Relaxed point defects in B12SiC2 (Cm)

Each is one defect in a periodic cell, named by the atoms that it adds and removes. Nearby atoms may have rearranged, and its site needn't be the most stable one. Unless it was free, the lattice is the bulk crystal's, which may come from another functional.

One interstitial B atom (B97C16Si8, charge +1), loosely relaxed in r2SCAN:
121
Lattice="-8.8927 -5.6982 -0.0002 8.8927 -5.6982 0.0002 -5.7198 0 9.4186" pbc="T T T"
B 4.428 -8.53 0.02
B 4.446 -2.861 0.007
B -2.118 -4.744 0.311
B 0.89 -4.194 0.542
B 0.895 -9.896 0.584
B 0.897 -7.22 0.557
B -3.539 -7.078 0.625
B 5.333 -7.044 0.608
B 5.362 -4.369 0.584
B 0.909 -1.51 0.579
B -3.738 -4.356 0.691
B -0.558 -6.67 1.429
B -0.583 -4.848 1.375
B -0.554 -0.932 1.446
B -0.559 -10.483 1.452
B -1.992 -9.531 1.536
B -4.999 -7.643 1.469
B -1.999 -7.614 1.542
B 3.884 -7.59 1.473
B 2.432 -6.658 1.526
B 2.422 -4.727 1.516
B 3.891 -3.783 1.456
B -5.068 -3.727 1.526
B -2.007 -1.899 1.519
B -6.436 -6.678 1.55
B -6.469 -4.725 1.555
B -2.081 -3.77 1.635
B 0.938 -7.186 2.338
B 0.907 -4.209 2.324
B -3.495 -10.04 2.361
B -7.951 -7.184 2.351
B -3.498 -7.088 2.379
B -7.966 -4.223 2.357
B -3.501 -1.359 2.374
B -3.606 -4.307 2.474
B -4.36 -8.571 2.832
B -8.82 -5.707 2.828
B 0.037 -5.715 2.798
B -2.6 -8.567 2.94
B -7.063 -5.702 2.934
B 1.801 -5.687 2.909
B -4.398 -2.809 2.872
B -2.634 -2.84 2.984
C 0.821 -8.544 3.235
C 0.811 -2.861 3.227
C -3.644 -5.721 3.275
C 5.293 -5.7 3.273
B -0.51 -8.545 3.813
B -4.982 -5.717 3.835
B 3.941 -5.697 3.809
B -0.495 -2.842 3.848
C 2.586 -5.684 4.347
C -1.841 -8.553 4.402
C -6.319 -5.691 4.394
C -1.842 -2.839 4.411
Si -5.268 -8.563 4.523
Si -0.844 -5.703 4.53
Si -5.281 -2.815 4.55
Si -9.692 -5.695 4.56
B 1.594 -8.526 4.69
B -11.714 -5.691 4.732
B -2.861 -5.704 4.72
B 1.596 -2.865 4.688
B -1.93 -9.881 5.315
B -1.946 -7.207 5.297
B -6.39 -7.054 5.265
B 2.502 -7.011 5.267
B 2.501 -4.361 5.276
B -6.387 -4.338 5.277
B -1.944 -4.191 5.301
B -1.927 -1.497 5.319
B -7.828 -7.642 6.145
B 1.061 -7.591 6.136
B -3.372 -10.472 6.189
B -4.826 -9.529 6.243
B -4.83 -7.596 6.226
B -0.39 -6.665 6.241
B -3.396 -6.622 6.168
B -3.395 -4.772 6.165
B -0.391 -4.733 6.242
B -4.82 -3.802 6.236
B 1.054 -3.78 6.152
B -7.811 -3.733 6.155
B -4.819 -1.849 6.248
B -3.36 -0.906 6.195
B -9.252 -6.691 6.261
B -9.241 -4.707 6.278
B -6.332 -7.085 7.017
B -6.31 -4.317 7.028
B -6.331 -1.334 7.036
B -6.345 -10.029 7.051
B -10.752 -7.178 7.096
B -1.897 -7.175 7.067
B -10.771 -4.202 7.088
B -1.896 -4.218 7.068
B -7.208 -8.551 7.521
B -2.761 -5.697 7.535
B -7.193 -2.778 7.499
B -5.454 -8.557 7.619
B -11.608 -5.685 7.578
B -1.002 -5.703 7.638
B -5.448 -2.827 7.622
B -9.806 -5.675 7.67
C -6.461 -5.739 7.845
C 2.423 -5.688 7.944
C -2.033 -8.536 7.966
C -2.023 -2.851 7.961
B -7.858 -5.402 8.287
B -3.384 -8.552 8.501
B 1.09 -5.709 8.514
B -3.368 -2.846 8.514
C -4.713 -8.561 9.089
C -0.247 -5.722 9.101
C -4.709 -2.845 9.087
Si -8.133 -8.548 9.23
Si -3.698 -5.701 9.223
Si -8.15 -2.857 9.163
Si -12.58 -5.701 9.258
C -9.127 -5.702 9.26
B -5.741 -5.73 9.32
B -5.72 -0.003 9.41

One interstitial B atom (B97C16Si8, charge +3), loosely relaxed in r2SCAN:
121
Lattice="-8.8927 -5.6982 -0.0002 8.8927 -5.6982 0.0002 -5.7198 0 9.4186" pbc="T T T"
B -0.004 -11.39 0
B -0.003 -5.72 0.024
B -4.448 -2.851 0.017
B 0.895 -9.875 0.6
B 0.898 -7.23 0.611
B -3.54 -7.034 0.571
B 5.35 -7.046 0.608
B -3.537 -4.362 0.603
B 5.348 -4.38 0.58
B 0.909 -4.254 0.627
B 0.917 -1.483 0.581
B -5.017 -7.639 1.415
B 3.869 -3.818 1.443
B -0.55 -10.478 1.461
B -2.01 -9.533 1.534
B -2.017 -7.575 1.532
B 3.901 -7.636 1.481
B -6.458 -6.659 1.506
B -0.557 -6.632 1.477
B -0.553 -4.79 1.48
B -6.421 -4.732 1.54
B -4.983 -3.773 1.472
B -0.552 -0.924 1.464
B 2.457 -6.704 1.577
B 2.431 -4.782 1.561
B -1.982 -3.832 1.564
B -1.986 -1.884 1.559
B -3.499 -10.042 2.361
B -7.938 -7.191 2.362
B 0.943 -7.2 2.389
B -3.505 -7.06 2.358
B -3.489 -4.334 2.373
B -7.93 -4.224 2.371
B 0.946 -4.237 2.388
B -3.492 -1.372 2.375
B -4.406 -8.557 2.81
B -8.794 -5.71 2.831
B -2.639 -8.544 2.928
B -7.04 -5.694 2.95
B 0.08 -5.712 2.855
B -4.343 -2.855 2.852
B 1.842 -5.725 2.967
B -2.589 -2.852 2.951
C 5.268 -5.695 3.249
C 0.832 -2.854 3.247
C 0.844 -8.571 3.289
C -3.623 -5.707 3.253
B -0.511 -8.546 3.826
B -4.953 -5.698 3.828
B 3.934 -5.699 3.823
B -0.504 -2.847 3.823
C -1.864 -8.523 4.378
C -6.285 -5.689 4.415
C 2.607 -5.707 4.424
C -1.839 -2.844 4.415
Si -5.288 -8.547 4.543
Si -9.71 -5.691 4.539
Si -0.831 -5.692 4.561
Si -5.234 -2.844 4.574
B -2.849 -11.374 4.7
B -7.308 -8.545 4.716
B -2.86 -5.702 4.719
B -7.262 -2.854 4.739
B -1.937 -9.868 5.286
B -1.959 -7.199 5.307
B -6.393 -7.039 5.307
B 2.498 -7.028 5.323
B -6.394 -4.365 5.321
B 2.5 -4.354 5.307
B -1.94 -4.179 5.314
B -1.933 -1.49 5.29
B -3.392 -10.442 6.158
B -7.846 -7.615 6.17
B 1.065 -7.616 6.206
B -3.406 -6.619 6.194
B -3.36 -4.785 6.21
B -7.822 -3.768 6.206
B 1.049 -3.763 6.174
B -3.36 -0.875 6.169
B -4.836 -9.51 6.256
B -4.845 -7.575 6.259
B -9.269 -6.651 6.255
B -0.387 -6.666 6.274
B -9.273 -4.712 6.253
B -0.388 -4.72 6.274
B -4.813 -3.808 6.328
B -4.799 -1.855 6.313
B -10.773 -7.116 7.049
B -6.346 -10.02 7.072
B -1.897 -7.184 7.085
B -6.349 -7.064 7.076
B -6.355 -4.345 7.11
B -10.785 -4.19 7.065
B -1.897 -4.234 7.09
B -6.35 -1.342 7.102
B -7.211 -8.543 7.536
B -11.644 -5.659 7.53
B -5.455 -8.544 7.649
B -9.888 -5.669 7.643
B -2.758 -5.715 7.579
B -7.219 -2.843 7.586
B -1.001 -5.706 7.666
B -3.737 -3.034 7.675
B -5.473 -2.83 7.718
C -2.162 -2.774 7.916
C -2.028 -8.541 7.971
C -6.472 -5.704 7.979
C 2.414 -5.685 7.969
B -3.369 -8.544 8.529
B -7.814 -5.699 8.538
B 1.076 -5.701 8.534
C -4.708 -8.552 9.109
C -9.156 -5.697 9.107
C -0.259 -5.711 9.116
Si -8.113 -8.555 9.236
Si -12.594 -5.639 9.213
C -4.58 -2.908 9.173
Si -3.694 -5.751 9.275
Si -8.146 -2.855 9.283
B -1.272 -2.873 9.387
B -3.021 -2.576 9.361

One interstitial B atom (B97C16Si8, charge -1), loosely relaxed in r2SCAN:
121
Lattice="-8.8927 -5.6982 -0.0002 8.8927 -5.6982 0.0002 -5.7198 0 9.4186" pbc="T T T"
B -4.444 -8.548 0.006
B 0.007 -5.711 0.009
B 5.116 -7 0.465
B 0.969 -9.877 0.591
B 0.918 -7.207 0.598
B -3.51 -7.054 0.589
B -3.513 -4.36 0.605
B 5.309 -4.368 0.565
B 0.906 -4.198 0.604
B 0.972 -1.493 0.598
B -2.084 -1.221 0.873
B -0.472 -10.452 1.461
B -1.969 -9.543 1.535
B 3.856 -7.673 1.453
B -4.96 -7.625 1.466
B -1.976 -7.601 1.538
B -0.53 -6.639 1.469
B -0.543 -4.812 1.472
B 2.454 -4.726 1.55
B -5.001 -3.782 1.451
B 3.899 -3.762 1.47
B -0.41 -0.864 1.469
B -6.368 -6.652 1.556
B 2.454 -6.673 1.556
B -6.393 -4.727 1.553
B -2.023 -3.928 1.587
B -1.587 -2.165 2.072
B -3.492 -10.046 2.347
B -3.377 -1.391 2.288
B -7.816 -7.184 2.387
B 0.958 -7.178 2.376
B -3.477 -7.09 2.363
B -3.542 -4.374 2.387
B -7.901 -4.204 2.372
B 0.948 -4.199 2.382
B -4.347 -8.566 2.846
B -8.731 -5.687 2.848
B 0.092 -5.703 2.849
B -4.391 -2.872 2.817
B -2.585 -8.573 2.93
B -6.985 -5.684 2.946
B 1.852 -5.697 2.946
B -2.7 -2.976 3.078
C 5.292 -5.743 3.218
C 0.848 -8.543 3.264
C -3.627 -5.741 3.262
C 0.826 -2.83 3.269
B -0.711 -2.664 3.427
B -0.489 -8.553 3.83
B -4.956 -5.724 3.838
B 3.956 -5.736 3.802
C -1.833 -8.565 4.391
C -6.281 -5.702 4.427
C 2.621 -5.71 4.401
C -1.886 -2.915 4.44
Si -9.704 -5.743 4.537
Si -5.291 -8.574 4.552
Si -0.832 -5.686 4.55
Si -5.278 -2.846 4.555
B -2.857 -5.718 4.719
B 1.564 -2.876 4.7
B -7.296 -2.846 4.734
B -2.847 -0.027 4.701
B -1.939 -9.914 5.281
B -1.945 -7.214 5.293
B -6.399 -7.064 5.304
B 2.499 -7.04 5.327
B -6.388 -4.358 5.31
B 2.499 -4.374 5.317
B -1.942 -4.203 5.325
B -1.955 -1.558 5.286
B -3.399 -10.49 6.16
B -7.847 -7.654 6.165
B 1.041 -7.624 6.193
B -3.411 -6.639 6.165
B -3.413 -4.795 6.165
B -9.282 -4.749 6.24
B -7.842 -3.779 6.17
B 1.037 -3.791 6.175
B -3.395 -0.93 6.171
B -4.854 -9.548 6.27
B -4.847 -7.605 6.255
B -9.278 -6.699 6.253
B -0.403 -6.671 6.262
B -0.409 -4.739 6.255
B -4.842 -3.83 6.26
B -4.848 -1.88 6.271
B -10.788 -4.236 7.048
B -10.789 -7.193 7.064
B -1.914 -7.184 7.057
B -6.349 -7.094 7.07
B 2.505 -4.379 7.109
B -6.345 -4.341 7.076
B -1.928 -4.234 7.067
B -6.359 -1.359 7.121
B -7.217 -8.569 7.543
B -11.639 -5.707 7.532
B -2.792 -5.714 7.531
B -9.887 -5.71 7.631
B -1.04 -5.676 7.619
B -7.221 -2.875 7.553
B -5.463 -8.571 7.651
B -5.459 -2.853 7.659
C -2.045 -8.572 7.929
C -6.467 -5.719 7.957
C 2.394 -5.712 8.043
C -2.038 -2.856 7.961
B -3.378 -8.559 8.499
B -7.802 -5.714 8.516
B -3.372 -2.856 8.527
B 1.136 -5.957 8.935
C -0.405 -5.662 9.05
C -4.697 -8.536 9.11
C -9.134 -5.696 9.104
C -4.7 -2.852 9.124
Si -8.137 -8.588 9.237
Si -12.519 -5.684 9.249
Si -3.691 -5.701 9.251
Si -8.157 -2.841 9.257
B -1.322 -8.569 9.403
B -14.499 -5.654 9.391

One interstitial B atom (B97C16Si8, charge -3), loosely relaxed in r2SCAN:
121
Lattice="-8.8927 -5.6982 -0.0002 8.8927 -5.6982 0.0002 -5.7198 0 9.4186" pbc="T T T"
B -0.002 -11.393 0.002
B -3.603 -7.033 0.524
B -3.803 -4.462 0.51
B 0.913 -9.896 0.587
B 0.977 -7.234 0.572
B 5.353 -7.076 0.592
B 5.379 -4.361 0.566
B 0.96 -4.223 0.576
B 0.893 -1.509 0.597
B -2.082 -4.539 0.856
B -5.002 -7.644 1.447
B -0.465 -6.662 1.437
B -0.43 -4.857 1.428
B -5.024 -3.777 1.45
B 3.93 -3.781 1.447
B -0.536 -10.454 1.455
B -1.981 -9.509 1.518
B -1.968 -7.573 1.503
B 3.904 -7.635 1.45
B -6.448 -6.689 1.538
B 2.511 -6.68 1.54
B 2.521 -4.76 1.538
B -6.447 -4.732 1.539
B -0.565 -0.879 1.471
B -2.002 -1.802 1.579
B -1.596 -3.515 2.042
B -3.34 -4.347 2.243
B -3.487 -10.017 2.339
B -3.498 -7.059 2.315
B -7.953 -7.207 2.369
B 1 -7.203 2.352
B 5.365 -7.036 2.352
B -7.94 -4.227 2.359
B 1.06 -4.228 2.355
B -4.349 -8.536 2.821
B -8.807 -5.694 2.836
B 0.155 -5.726 2.818
B -4.416 -2.817 2.83
B -2.59 -8.531 2.899
B -7.047 -5.706 2.93
B 1.904 -5.722 2.925
B -2.736 -2.788 3.061
C 0.847 -8.56 3.249
C -3.596 -5.677 3.194
C 5.251 -5.668 3.224
C 0.808 -2.886 3.248
B -0.742 -3.058 3.393
B -0.488 -8.548 3.814
B 3.908 -5.755 3.777
B -4.93 -5.617 3.78
C -1.837 -8.538 4.366
C -6.269 -5.69 4.383
C 2.601 -5.709 4.414
C -1.904 -2.799 4.424
Si -5.302 -8.538 4.526
Si -9.748 -5.728 4.525
Si -0.826 -5.65 4.501
Si -5.287 -2.847 4.519
B -2.857 -5.683 4.681
B 6.008 -5.688 4.686
B -7.306 -2.859 4.728
B 1.555 -2.838 4.674
B -1.962 -9.89 5.27
B -1.939 -7.184 5.26
B -6.396 -7.032 5.296
B 2.479 -7.049 5.304
B -6.399 -4.359 5.315
B 2.493 -4.344 5.284
B -1.971 -4.145 5.274
B -1.969 -1.51 5.297
B -3.43 -10.459 6.137
B -3.402 -6.616 6.142
B 1.041 -3.75 6.144
B -3.438 -0.907 6.137
B -4.859 -9.504 6.233
B -7.867 -7.613 6.15
B -4.863 -7.568 6.245
B 1.034 -7.623 6.161
B -9.321 -6.672 6.235
B -0.398 -6.655 6.219
B -3.411 -4.777 6.153
B -9.317 -4.744 6.236
B -0.396 -4.716 6.229
B -7.863 -3.783 6.183
B -4.873 -1.882 6.237
B -4.87 -3.834 6.253
B -10.852 -7.169 7.038
B -1.896 -7.172 7.029
B -10.825 -4.223 7.035
B -1.911 -4.218 7.042
B -6.36 -10.013 7.053
B -6.395 -7.029 7.094
B -6.377 -4.358 7.109
B -6.367 -1.371 7.063
B -7.222 -8.537 7.523
B -11.713 -5.69 7.503
B -2.753 -5.705 7.515
B -5.461 -8.538 7.634
B -9.971 -5.733 7.595
B -0.999 -5.702 7.613
B -5.478 -2.861 7.639
B -7.248 -2.829 7.553
C -2.026 -8.532 7.908
C 2.413 -5.688 7.947
C -2.062 -2.854 7.939
C -6.512 -5.709 8.038
B -3.325 -8.55 8.534
B 1.079 -5.733 8.513
B -3.399 -2.857 8.503
B -7.795 -5.44 8.931
C -9.331 -5.75 9.001
C -4.678 -8.575 9.087
C -0.254 -5.727 9.09
C -4.719 -2.854 9.111
Si -8.149 -8.521 9.216
Si -12.591 -5.712 9.244
Si -3.625 -5.731 9.236
Si -8.12 -2.946 9.284
B -1.279 -8.546 9.397
B -5.601 -5.758 9.366
B -1.283 -2.86 9.4

One interstitial B atom (B97C16Si8, charge +2, atomic moments summing to 0.6 μB), loosely relaxed in r2SCAN:
121
Lattice="-8.8927 -5.6982 -0.0002 8.8927 -5.6982 0.0002 -5.7198 0 9.4186" pbc="T T T"
B -0.022 -11.377 0.015
B 0.007 -5.717 0.013
B -4.44 -2.856 0.005
B 2.412 -2.02 0.264
B 0.888 -9.875 0.61
B 0.915 -7.22 0.596
B 5.348 -7.05 0.595
B -3.549 -7.044 0.555
B -3.53 -4.364 0.591
B 5.335 -4.378 0.567
B 0.927 -4.238 0.631
B 0.764 -1.481 0.66
B -5.024 -7.696 1.391
B 3.89 -3.835 1.448
B -0.563 -10.453 1.468
B -2.017 -9.517 1.525
B -2.019 -7.584 1.521
B 3.897 -7.639 1.467
B -0.553 -6.635 1.464
B -0.545 -4.794 1.473
B -6.435 -4.741 1.533
B -4.985 -3.783 1.461
B -0.604 -0.885 1.519
B 2.46 -6.692 1.551
B -6.502 -6.633 1.583
B 2.452 -4.774 1.556
B -1.979 -3.833 1.557
B -2.007 -1.882 1.56
B -3.501 -10.044 2.349
B -3.525 -7.065 2.337
B -8.015 -7.166 2.442
B 0.954 -7.196 2.374
B -3.491 -4.341 2.363
B -7.934 -4.214 2.38
B 0.955 -4.243 2.386
B -3.506 -1.378 2.368
B -4.404 -8.573 2.809
B 0.089 -5.721 2.842
B -4.356 -2.863 2.843
B -2.64 -8.545 2.917
B -8.825 -5.668 2.865
B -2.6 -2.859 2.942
B -7.064 -5.692 2.979
B 1.849 -5.727 2.954
C -3.621 -5.717 3.235
C 5.273 -5.702 3.246
C 0.855 -8.557 3.285
C 0.82 -2.864 3.264
B -0.5 -8.55 3.821
B 3.94 -5.706 3.818
B -0.518 -2.873 3.832
B -4.929 -5.702 3.85
C -1.856 -8.548 4.361
C -6.278 -5.7 4.409
C 2.611 -5.716 4.415
C -1.854 -2.857 4.402
Si -5.283 -8.562 4.539
Si -0.817 -5.719 4.538
Si -9.718 -5.682 4.554
Si -5.227 -2.859 4.577
B -2.848 -11.387 4.699
B -2.845 -5.728 4.699
B -7.255 -2.852 4.738
B 1.592 -2.858 4.719
B -1.943 -9.874 5.286
B -1.938 -7.223 5.287
B -6.383 -7.049 5.305
B 2.517 -7.038 5.324
B -6.376 -4.361 5.319
B 2.503 -4.367 5.303
B -1.941 -4.212 5.281
B -1.928 -1.504 5.281
B -3.389 -10.459 6.159
B -7.835 -7.626 6.167
B 1.08 -7.632 6.2
B -9.258 -6.663 6.245
B -3.386 -6.646 6.164
B -3.375 -4.817 6.156
B -0.382 -4.746 6.244
B -7.806 -3.77 6.201
B 1.052 -3.776 6.17
B -3.35 -0.899 6.165
B -4.835 -9.526 6.254
B -4.833 -7.592 6.25
B -0.373 -6.688 6.256
B -9.264 -4.714 6.259
B -4.804 -3.877 6.275
B -4.776 -1.879 6.314
B -10.747 -7.174 7.034
B -1.892 -4.249 7.037
B -6.346 -10.031 7.072
B -1.889 -7.194 7.064
B -6.339 -7.075 7.073
B -6.316 -4.352 7.098
B -10.777 -4.2 7.059
B -6.328 -1.359 7.096
B -7.209 -8.551 7.538
B -11.626 -5.67 7.515
B -2.756 -5.72 7.535
B -5.45 -8.556 7.645
B -9.883 -5.689 7.636
B -1.003 -5.716 7.634
B -7.174 -2.85 7.583
B -5.389 -2.85 7.683
C -2.068 -2.868 7.865
C -2.018 -8.55 7.959
C -6.466 -5.712 7.971
C 2.411 -5.697 7.972
B -3.574 -2.671 8.085
B -3.355 -8.548 8.521
B -7.807 -5.706 8.531
B 1.055 -5.708 8.505
C -4.694 -8.564 9.104
C -9.15 -5.7 9.101
C -0.269 -5.715 9.102
Si -8.153 -8.555 9.222
Si -12.605 -5.667 9.195
Si -3.679 -5.717 9.244
Si -8.132 -2.856 9.269
B -1.322 -2.876 9.339
C -4.67 -2.85 9.253

One interstitial B atom (B97C16Si8, charge -2, atomic moments summing to 0.6 μB), loosely relaxed in r2SCAN:
121
Lattice="-8.8927 -5.6982 -0.0002 8.8927 -5.6982 0.0002 -5.7198 0 9.4186" pbc="T T T"
B 0.009 -5.716 0.014
B 4.449 -2.852 0.003
B 5.106 -6.971 0.505
B 0.977 -9.877 0.59
B 0.922 -7.212 0.601
B -3.507 -7.051 0.586
B 5.307 -4.373 0.552
B -3.522 -4.344 0.607
B 0.903 -4.202 0.609
B 0.971 -1.49 0.595
B -2.076 -1.186 0.869
B -0.465 -10.446 1.458
B -1.962 -9.54 1.529
B -4.957 -7.626 1.464
B -1.975 -7.603 1.535
B 3.874 -7.648 1.463
B -0.526 -6.648 1.472
B -0.55 -4.826 1.48
B -4.991 -3.779 1.462
B 3.901 -3.764 1.467
B -0.422 -0.86 1.457
B -6.366 -6.653 1.558
B 2.456 -6.678 1.561
B -6.383 -4.728 1.554
B 2.453 -4.728 1.551
B -2.004 -3.921 1.591
B -1.595 -2.184 2.061
B -3.488 -10.048 2.34
B -3.364 -1.384 2.283
B -7.823 -7.185 2.38
B 0.961 -7.183 2.377
B -3.478 -7.091 2.36
B -3.532 -4.373 2.379
B -7.894 -4.206 2.369
B 0.947 -4.204 2.384
B -4.344 -8.569 2.841
B -8.732 -5.687 2.84
B -4.405 -2.887 2.836
B -2.583 -8.575 2.924
B -6.985 -5.687 2.943
B 0.094 -5.712 2.851
B 1.853 -5.701 2.948
B -2.716 -2.945 3.08
C 5.298 -5.738 3.217
C 0.851 -8.548 3.267
C -3.629 -5.744 3.255
C 0.818 -2.831 3.266
B -0.726 -2.666 3.415
B -0.486 -8.557 3.831
B 3.961 -5.76 3.798
B -4.965 -5.698 3.818
C -1.832 -8.567 4.388
C -6.283 -5.702 4.428
C 2.626 -5.716 4.402
C -1.89 -2.914 4.442
Si -5.292 -8.575 4.545
Si -9.708 -5.75 4.529
Si -0.839 -5.686 4.547
Si -5.281 -2.859 4.548
B -2.865 -5.72 4.713
B 1.562 -2.876 4.695
B -7.299 -2.85 4.742
B -2.848 -0.026 4.7
B -1.937 -9.918 5.281
B -1.948 -7.216 5.292
B -6.396 -7.065 5.302
B 2.499 -7.046 5.332
B -6.397 -4.36 5.317
B 2.501 -4.377 5.315
B -1.951 -4.202 5.322
B -1.957 -1.561 5.287
B -3.398 -10.488 6.16
B -7.846 -7.655 6.163
B 1.038 -7.624 6.199
B -3.416 -6.642 6.161
B -9.283 -4.754 6.237
B -3.421 -4.799 6.161
B -7.846 -3.781 6.179
B 1.036 -3.792 6.172
B -3.398 -0.929 6.17
B -4.854 -9.546 6.266
B -4.85 -7.607 6.25
B -9.278 -6.699 6.252
B -0.408 -6.671 6.26
B -0.414 -4.741 6.254
B -4.852 -3.834 6.26
B -4.855 -1.883 6.269
B -10.784 -4.236 7.049
B -10.792 -7.193 7.062
B -1.918 -7.187 7.057
B -6.351 -7.095 7.07
B 2.507 -4.379 7.109
B -6.352 -4.342 7.08
B -1.938 -4.238 7.063
B -6.363 -1.357 7.124
B -7.216 -8.569 7.541
B -11.638 -5.706 7.532
B -2.802 -5.718 7.527
B -9.885 -5.709 7.632
B -1.054 -5.677 7.617
B -7.229 -2.879 7.566
B -5.458 -8.57 7.651
B -5.464 -2.853 7.659
C -2.027 -8.574 7.93
C -6.469 -5.723 7.962
C 2.396 -5.704 8.045
C -2.044 -2.857 7.959
B -3.344 -8.56 8.528
B -7.803 -5.696 8.527
B -3.379 -2.858 8.526
B 1.124 -5.965 8.931
C -0.414 -5.661 9.034
C -4.683 -8.536 9.104
C -9.137 -5.688 9.108
C -4.705 -2.855 9.127
Si -8.137 -8.589 9.235
Si -12.514 -5.684 9.253
Si -3.689 -5.704 9.257
Si -8.126 -2.802 9.291
B -14.492 -5.654 9.386
B -10.179 -2.868 9.41

One interstitial C atom (B96C17Si8, charge +2), loosely relaxed in r2SCAN:
121
Lattice="-8.8927 -5.6982 -0.0002 8.8927 -5.6982 0.0002 -5.7198 0 9.4186" pbc="T T T"
B -8.86 -5.708 0.013
B 0.94 -1.652 0.532
B 0.868 -9.865 0.608
B 0.897 -7.233 0.587
B -3.557 -7.094 0.557
B 5.374 -7.047 0.58
B -3.548 -4.368 0.587
B 5.387 -4.424 0.561
B 0.892 -4.24 0.564
C -6.476 -7.19 1.256
B -5.002 -7.841 1.354
B -0.556 -4.792 1.442
B 3.927 -3.902 1.42
B -0.493 -0.956 1.446
B -0.543 -10.498 1.475
B -2 -9.571 1.534
B -2.013 -7.608 1.534
B 3.928 -7.586 1.462
B 2.45 -6.689 1.546
B -0.566 -6.634 1.45
B 2.448 -4.781 1.52
B -1.986 -3.841 1.539
B -4.955 -3.679 1.473
B -1.962 -1.903 1.532
B -6.493 -4.42 1.659
B -6.087 -5.937 1.793
B -3.54 -7.117 2.33
B 0.949 -4.232 2.339
B 0.871 -9.803 2.417
B -7.899 -7.221 2.363
B 0.926 -7.171 2.361
B 5.398 -4.385 2.353
B -3.494 -4.33 2.355
B -3.462 -1.367 2.36
B -4.394 -8.615 2.803
B -8.767 -5.717 2.845
B 0.071 -5.694 2.818
B -4.33 -2.831 2.848
B -2.637 -8.585 2.922
B 1.833 -5.709 2.928
B -2.577 -2.861 2.933
B -7.1 -5.455 3.103
C -3.657 -5.728 3.198
C 0.848 -2.854 3.239
C 0.747 -8.478 3.302
C 5.279 -5.726 3.262
B 3.934 -5.722 3.814
B -0.491 -2.861 3.823
B -0.59 -8.502 3.857
B -4.904 -5.697 3.936
C -1.926 -8.583 4.4
C 2.592 -5.708 4.383
C -1.834 -2.871 4.394
Si -5.291 -8.579 4.53
C -6.283 -5.684 4.456
Si -0.857 -5.72 4.516
Si -5.287 -2.836 4.538
Si -9.731 -5.731 4.554
B 1.57 -8.528 4.72
B -2.889 -5.726 4.701
B 1.586 -2.872 4.717
B -2.862 -0.029 4.724
B -1.973 -9.917 5.301
B -1.986 -7.231 5.282
B -6.412 -7.061 5.306
B 2.482 -7.037 5.301
B 2.489 -4.379 5.293
B -6.402 -4.333 5.321
B -1.97 -4.214 5.281
B -1.954 -1.534 5.305
B -3.412 -10.502 6.182
B -4.845 -9.544 6.245
B -7.862 -7.652 6.17
B -4.859 -7.598 6.242
B 1.03 -7.624 6.172
B -0.418 -6.691 6.234
B -3.424 -6.639 6.161
B -3.428 -4.789 6.153
B -0.418 -4.76 6.232
B -9.297 -4.739 6.247
B -7.866 -3.768 6.166
B -4.865 -3.829 6.246
B 1.033 -3.801 6.162
B -3.41 -0.945 6.186
B -9.292 -6.695 6.262
B -4.858 -1.891 6.255
B -1.92 -4.25 7.044
B -6.348 -10.051 7.062
B -10.8 -7.21 7.074
B -1.918 -7.198 7.053
B -6.367 -7.088 7.068
B -6.38 -4.344 7.07
B -10.801 -4.234 7.071
B -6.358 -1.381 7.072
B -7.218 -8.577 7.533
B -2.789 -5.721 7.527
B -7.24 -2.858 7.537
B -5.466 -8.571 7.627
B -11.648 -5.718 7.56
B -9.9 -5.717 7.642
B -1.029 -5.726 7.622
B -5.495 -2.879 7.62
C -2.043 -2.896 7.937
C -2.038 -8.557 7.954
C -6.503 -5.718 7.95
C 2.455 -5.711 7.977
B -3.411 -2.934 8.43
B -3.383 -8.552 8.495
B -7.84 -5.725 8.524
B 1.095 -5.733 8.492
C -4.74 -2.933 9.04
C -4.717 -8.579 9.091
C -9.176 -5.726 9.117
C -0.242 -5.74 9.059
Si -8.122 -8.589 9.234
Si -3.707 -5.742 9.231
Si -8.14 -2.873 9.241
Si -12.55 -5.694 9.286
B -1.271 -8.537 9.412
B -5.738 -5.731 9.408
B -1.247 -2.955 9.356
